Relaxed structures: P-6m2 WC(10-10) on Pm-3n Nb3Ge(110)

9 cells of WC(10-10) on 2 of Nb3Ge(110), with [1-219] along [1-11]; the film is strained by +2.0% and −1.4% in the plane and −0.1% along its normal. The learned potential PET-MAD placed the film on the substrate, for up to three pairs of terminations. DFT then relaxed up to 6 Å on each side of the interface, with the rest of the substrate held and the rest of the film rigid, and the same atoms of each slab alone.

The interface (45 C, 16 Ge, 48 Nb and 45 W atoms), relaxed in r2SCAN+rVV10:
154
Lattice="5.1336 7.26 0 -5.1336 7.26 0 0 0 40.32" pbc="T T F"
Ge -2.564 3.7 7.335
Ge 2.569 3.7 7.335
Ge 0.001 7.204 7.333
Ge 0.001 14.464 7.333
Nb 0.002 4.425 7.945
Nb -2.567 6.484 7.943
Nb 2.567 6.484 7.943
Nb 0.002 11.685 7.945
Nb -1.28 1.822 8.898
Nb 1.285 1.819 8.899
Nb -1.28 9.082 8.898
Nb 1.285 9.079 8.899
Nb -2.566 4.642 9.828
Nb 2.568 4.642 9.828
Nb -0.001 6.257 9.831
Nb -0.001 13.517 9.831
Ge -0.001 3.614 10.732
Ge -2.567 7.282 10.731
Ge 2.566 7.282 10.731
Ge -0.001 10.874 10.732
Nb 0.001 0.92 11.603
Nb 0.001 8.18 11.603
Nb -2.568 9.976 11.603
Nb 2.566 9.976 11.603
Nb -3.85 5.445 12.532
Nb -1.283 5.445 12.532
Nb 1.283 5.445 12.532
Nb 3.85 5.445 12.532
Nb 0 2.723 13.44
Nb -2.567 8.168 13.44
Nb 2.567 8.168 13.44
Nb 0 9.982 13.44
Ge 0 0 14.347
Ge -2.567 3.63 14.347
Ge 2.567 3.63 14.347
Ge 0 7.26 14.347
Nb 0 4.537 15.255
Nb -2.567 6.352 15.255
Nb 2.567 6.353 15.255
Nb 0 11.797 15.255
Nb -1.261 1.821 16.108
Nb 1.297 9.044 16.122
Nb -3.806 9.069 16.117
Nb -1.257 9.113 16.111
Nb -2.543 4.514 17.03
Nb 2.596 4.489 17.145
Nb 0.03 6.35 17.095
Nb 0.058 13.632 17.078
Ge -2.526 7.23 17.843
Ge 0.028 3.648 17.894
Ge 2.605 7.2 17.943
Ge 0.048 10.966 17.905
Nb 0.053 0.909 18.735
Nb 2.62 9.911 18.667
Nb -0.003 8.243 18.785
Nb -2.378 9.879 18.862
Nb -3.857 5.483 20.113
Nb 3.687 5.275 20.213
Nb -1.354 4.882 20.32
Nb 1.033 6.272 20.337
Nb -2.574 7.908 20.534
Nb 0.41 2.816 20.551
Nb 3.042 8.202 20.555
Nb 0.534 10.172 20.55
C -0.942 1.773 22.144
C -2.77 4.163 22.053
C -0.406 5.755 22.131
C -4.373 6.59 22.117
C 1.845 7.379 22.2
C -1.572 12.228 22.294
C 1.247 3.331 22.413
C -2.119 8.199 22.465
C 0.123 9.795 22.479
W -0.743 3.775 23.012
W 1.578 5.338 23.006
W -2.431 6.165 22.981
W 3.858 6.965 22.979
W -0.137 7.78 23.012
W -4.136 8.591 23.043
W 2.126 9.417 23.013
W -1.87 10.216 23.042
W 0.417 11.849 23
C -0.148 0.515 24.685
C -1.869 2.95 24.685
C 0.417 4.562 24.704
C -3.569 5.368 24.673
C 2.707 6.172 24.687
C -1.277 6.966 24.69
C 0.997 8.58 24.703
C -2.997 9.402 24.727
C -0.725 11.016 24.708
W 0.135 2.542 25.527
W 2.418 4.156 25.531
W -1.576 4.963 25.52
W 0.711 6.571 25.521
W -3.28 7.371 25.526
W 2.992 8.184 25.515
W -1.001 8.991 25.528
W 1.278 10.61 25.52
W -0.432 13.028 25.521
C -1.002 1.732 27.201
C 1.279 3.346 27.201
C -2.713 4.152 27.201
C -0.432 5.766 27.201
C -4.425 6.572 27.201
C 1.85 7.379 27.201
C -2.143 8.186 27.201
C 0.138 9.799 27.201
C -1.573 12.219 27.201
W -0.718 3.752 28.033
W 1.564 5.365 28.033
W -2.429 6.172 28.033
W 3.845 6.978 28.033
W -0.147 7.785 28.033
W -4.14 8.592 28.033
W 2.134 9.398 28.033
W -1.859 10.205 28.033
W 0.423 11.818 28.033
C -0.15 0.524 29.711
C -1.862 2.944 29.711
C 0.42 4.557 29.711
C -3.573 5.364 29.711
C 2.702 6.171 29.711
C -1.291 6.977 29.711
C 0.99 8.591 29.711
C -3.002 9.397 29.711
C -0.721 11.011 29.711
W 0.137 2.543 30.56
W 2.418 4.156 30.56
W -1.575 4.963 30.56
W 0.707 6.576 30.56
W -3.286 7.383 30.56
W 2.989 8.189 30.56
W -1.004 8.996 30.56
W 1.278 10.609 30.56
W -0.434 13.029 30.56
C -1.006 1.736 32.27
C 1.275 3.349 32.27
C -2.717 4.156 32.27
C -0.436 5.769 32.27
C -4.429 6.576 32.27
C 1.846 7.383 32.27
C -2.147 8.189 32.27
C 0.135 9.803 32.27
C -1.577 12.223 32.27
W -0.719 3.754 32.983
W 1.562 5.367 32.983
W -2.43 6.174 32.983
W 3.844 6.981 32.983
W -0.149 7.787 32.983
W -4.141 8.594 32.983
W 2.133 9.401 32.983
W -1.86 10.207 32.983
W 0.422 11.821 32.983

The strained slab of P-6m2 WC(10-10) alone (45 C and 45 W atoms), relaxed in r2SCAN+rVV10:
90
Lattice="5.1336 7.26 0 -5.1336 7.26 0 0 0 24" pbc="T T F"
C -0.886 1.822 6.701
C 1.395 3.435 6.701
C -2.597 4.242 6.701
C -0.316 5.855 6.7
C -4.309 6.662 6.701
C 1.966 7.468 6.701
C -2.027 8.275 6.701
C 0.255 9.889 6.701
C -1.457 12.308 6.701
W -0.601 3.839 7.291
W 1.68 5.452 7.291
W -2.312 6.259 7.291
W 3.962 7.065 7.291
W -0.031 7.872 7.291
W -4.024 8.679 7.291
W 2.251 9.485 7.291
W -1.742 10.292 7.291
W 0.54 11.905 7.291
C -0.031 0.612 9.008
C -1.742 3.032 9.008
C 0.54 4.645 9.008
C -3.453 5.452 9.008
C 2.821 6.258 9.008
C -1.171 7.065 9.008
C 1.11 8.678 9.008
C -2.883 9.485 9.008
C -0.601 11.098 9.008
W 0.255 2.628 9.826
W 2.536 4.242 9.826
W -1.457 5.048 9.826
W 0.825 6.662 9.826
W -3.168 7.468 9.826
W 3.106 8.275 9.826
W -0.886 9.082 9.825
W 1.395 10.695 9.826
W -0.316 13.115 9.826
C -0.886 1.821 11.504
C 1.395 3.434 11.504
C -2.597 4.241 11.504
C -0.316 5.854 11.504
C -4.309 6.661 11.504
C 1.966 7.468 11.504
C -2.027 8.274 11.504
C 0.255 9.887 11.504
C -1.456 12.307 11.504
W -0.602 3.84 12.337
W 1.68 5.453 12.337
W -2.313 6.26 12.337
W 3.962 7.067 12.337
W -0.031 7.873 12.337
W -4.024 8.68 12.337
W 2.25 9.487 12.337
W -1.742 10.293 12.337
W 0.539 11.907 12.337
C -0.034 0.612 14.015
C -1.745 3.032 14.015
C 0.536 4.646 14.015
C -3.457 5.452 14.015
C 2.818 6.259 14.015
C -1.175 7.066 14.015
C 1.107 8.679 14.015
C -2.886 9.486 14.015
C -0.605 11.099 14.015
W 0.253 2.631 14.864
W 2.534 4.244 14.864
W -1.458 5.051 14.864
W 0.823 6.664 14.864
W -3.17 7.471 14.864
W 3.105 8.278 14.864
W -0.888 9.084 14.864
W 1.394 10.698 14.864
W -0.317 13.118 14.864
C -0.89 1.824 16.573
C 1.391 3.438 16.573
C -2.601 4.244 16.573
C -0.32 5.858 16.573
C -4.312 6.664 16.573
C 1.962 7.471 16.573
C -2.031 8.278 16.573
C 0.251 9.891 16.573
C -1.46 12.311 16.573
W -0.603 3.842 17.286
W 1.679 5.456 17.286
W -2.314 6.262 17.286
W 3.96 7.069 17.286
W -0.032 7.876 17.286
W -4.025 8.682 17.286
W 2.249 9.489 17.286
W -1.744 10.296 17.286
W 0.538 11.909 17.286

The interface (45 C, 16 Ge, 48 Nb and 45 W atoms), relaxed in r2SCAN+rVV10:
154
Lattice="5.1336 7.26 0 -5.1336 7.26 0 0 0 40.32" pbc="T T F"
Ge 0 7.198 7.159
Ge 0 14.458 7.159
Nb -2.567 6.614 7.82
Nb 2.566 6.614 7.82
Nb 0 4.489 7.905
Nb 0 11.749 7.905
Nb -1.271 1.802 8.769
Nb -3.86 9.056 8.773
Nb -1.271 9.062 8.769
Nb 1.274 9.056 8.773
Nb -2.564 4.619 9.477
Nb 2.569 4.619 9.477
Nb -0.001 6.266 9.662
Nb -0.001 13.526 9.662
Ge 0 3.626 10.58
Ge -2.568 7.256 10.576
Ge 2.565 7.256 10.576
Ge 0 10.886 10.58
Nb 0 0.935 11.403
Nb 0 8.195 11.403
Nb -2.566 10.011 11.379
Nb 2.567 10.011 11.379
Nb -3.848 5.442 12.349
Nb -1.284 5.444 12.348
Nb 1.285 5.442 12.349
Nb 3.85 5.444 12.348
Nb 0 2.723 13.235
Nb -2.567 8.168 13.235
Nb 2.567 8.168 13.235
Nb 0 9.982 13.235
Ge 0 0 14.143
Ge -2.567 3.63 14.143
Ge 2.567 3.63 14.143
Ge 0 7.26 14.143
Nb 0 4.537 15.05
Nb -2.567 6.352 15.05
Nb 2.567 6.353 15.05
Nb 0 11.797 15.05
Nb -3.832 9.06 15.925
Nb -1.27 9.095 15.911
Nb 1.281 9.066 15.905
Nb 3.839 9.057 15.911
Nb 2.624 4.556 16.849
Nb -2.58 4.576 16.865
Nb 0.044 6.392 16.881
Nb -0.015 13.665 16.941
Ge 0.054 3.58 17.64
Ge -2.567 7.307 17.718
Ge 0.014 10.895 17.684
Ge 2.575 7.259 17.805
Nb 2.624 9.948 18.519
Nb 0.017 8.326 18.639
Nb -2.571 9.905 18.551
Nb -0.034 0.994 18.681
Nb -1.208 5.48 19.21
Nb -3.801 6.039 20.375
Nb 3.764 5.965 20.354
Nb 1.015 5.792 20.462
Nb 0.176 10.571 20.533
Nb 2.151 8.368 20.603
Nb 0.035 2.556 20.671
Nb -1.796 8.131 20.66
Ge -2.349 3.812 20.787
Ge -2.549 10.868 20.819
C -0.418 12.038 22.25
C 3.018 7.124 22.289
C 1.235 9.561 22.296
C -3.273 6.424 22.404
C 0.117 1.568 22.533
C 0.677 5.567 22.521
C -1.541 3.915 22.555
C -1.037 7.991 22.59
C -2.743 10.393 22.671
W 2.689 5.174 23.207
W -1.297 5.988 23.222
W 0.983 7.563 23.189
W 3.288 9.177 23.216
W -0.732 9.969 23.223
W 1.551 11.624 23.172
W -0.148 14.031 23.154
W 0.405 3.566 23.319
W -3.038 8.392 23.291
C -0.737 2.745 24.936
C 1.556 4.37 24.948
C -2.45 5.167 24.882
C 3.839 5.968 24.855
C -0.168 6.774 24.906
C -4.166 7.573 24.911
C 2.121 8.381 24.872
C -1.877 9.192 24.943
C 0.416 10.809 24.861
W -0.453 4.767 25.749
W 1.836 6.377 25.723
W -2.16 7.174 25.739
W 4.113 7.982 25.719
W 0.126 8.792 25.723
W 2.401 10.407 25.718
W -1.582 11.215 25.727
W 0.691 12.824 25.71
W 1.262 2.339 25.759
C 0.123 1.531 27.407
C -1.588 3.951 27.407
C 0.693 5.565 27.407
C -3.299 6.371 27.407
C 2.975 7.178 27.407
C -1.018 7.985 27.407
C 1.264 9.598 27.407
C -2.729 10.405 27.407
C -0.447 12.018 27.407
W 0.408 3.551 28.24
W 2.689 5.164 28.24
W -1.304 5.971 28.24
W 0.978 7.584 28.24
W -3.015 8.391 28.24
W 3.259 9.197 28.24
W -0.733 10.004 28.24
W 1.548 11.617 28.24
W -0.163 14.037 28.24
C -0.736 2.743 29.918
C 1.545 4.356 29.918
C -2.447 5.163 29.918
C 3.827 5.97 29.918
C -0.166 6.776 29.918
C -4.159 7.583 29.918
C 2.116 8.39 29.918
C -1.877 9.196 29.918
C 0.405 10.81 29.918
W 1.262 2.341 30.767
W -0.449 4.761 30.767
W 1.832 6.375 30.767
W -2.16 7.181 30.767
W 4.114 7.988 30.767
W 0.121 8.795 30.767
W 2.403 10.408 30.767
W -1.59 11.215 30.767
W 0.692 12.828 30.767
C 0.119 1.535 32.476
C -1.592 3.955 32.476
C 0.689 5.568 32.476
C -3.303 6.375 32.476
C 2.971 7.181 32.476
C -1.022 7.988 32.476
C 1.26 9.601 32.476
C -2.733 10.408 32.476
C -0.451 12.021 32.476
W 0.406 3.553 33.189
W 2.688 5.166 33.189
W -1.305 5.973 33.189
W 0.977 7.586 33.189
W -3.016 8.393 33.189
W 3.258 9.2 33.189
W -0.735 10.006 33.189
W 1.547 11.62 33.189
W -0.164 14.04 33.189
